Crystal record: Nb2Pt2Ag3Pd5 (Cm)

This crystal was modelled from NbPtPd4 (Cmmm; itself a constructed crystal) by replacing 37.5% of the Pd by Ag in an ordered pattern.

How was it computed?
r2SCAN: meta-GGA DFT (our DFT code), gave the structure
HSE06: hybrid DFT (our DFT code), relaxed for itself
PBEsol: plane-wave DFT (our DFT code), relaxed for itself

Computing times, on virtual CPUs of a shared AMD EPYC server
Method | k-points | One run
r2SCAN (our DFT code) | 6×6×5 | 3.4 min on 1 CPU
PBEsol (our DFT code) | 6×6×5 | 1.7 min on 1 CPU
SCAN+rVV10 (VASP) | 6×6×5 | not given
HSEsol (our DFT code) | 6×6×5 | 2.1 min on 8 CPUs
HSE06 (our DFT code) | 6×6×5 | 2.2 min on 8 CPUs
One run is the wall time to compute the 12-atom cell from scratch, at fixed geometry with those k-points, plus any analysis of its bands, orbitals and charges, which differs between methods.

HSE06 tends to make a metal's bands too wide and its moments too large, so a GGA is often nearer to measurement. The density of states is a broadened average over interpolated bands, and can be 20% or more from the value at the Fermi level itself.

Where are the atoms?
The crystal is monoclinic (Cm). Its primitive cell in POSCAR format:
Nb2Pt2Ag3Pd5
1.0
4.02 -0.0001 3.8288
-4.02 0.0001 3.8288
2.0102 -6.1658 0
Nb Ag Pd Pt
2 3 5 2
Direct
0.9893 0.0107 0.0071
0.5066 0.4934 0.0084
0.1653 0.8347 0.3393
0.3356 0.6644 0.6625
0.8331 0.1669 0.6622
0.6712 0.3288 0.3155
0.3326 0.1719 0.6784
0.8281 0.6674 0.6784
0.6698 0.831 0.3227
0.169 0.3302 0.3227
0.4941 0.9947 0.0013
0.0053 0.5059 0.0013

What does the calculation predict?
Property | Method and value
Formation energy (eV/atom) | r2SCAN gives −0.287, HSE06 gives −0.348, PBEsol gives −0.287
Volume per atom (Å³) | r2SCAN gives 15.82, HSE06 gives 15.80, PBEsol gives 15.43
Bulk modulus (GPa) | r2SCAN gives 179, PBEsol gives 196
Density of states within 0.4 eV of E_F (states/eV per atom) | r2SCAN gives 0.46, HSE06 gives 0.33, PBEsol gives 0.48
Shear modulus (GPa) | r2SCAN gives 70, PBEsol gives 79

It has no band gap in r2SCAN, and the states at the Fermi level are mainly Nb d and Pd d. It has none in HSEsol or HSE06 either.

What is known of its stability?
At 0 K, PBEsol finds no imaginary vibration at the zone centre. Its r2SCAN energy of mixing from NbPtPd4 and NbPtAg4 in the Cmmm structure is −45 meV/atom.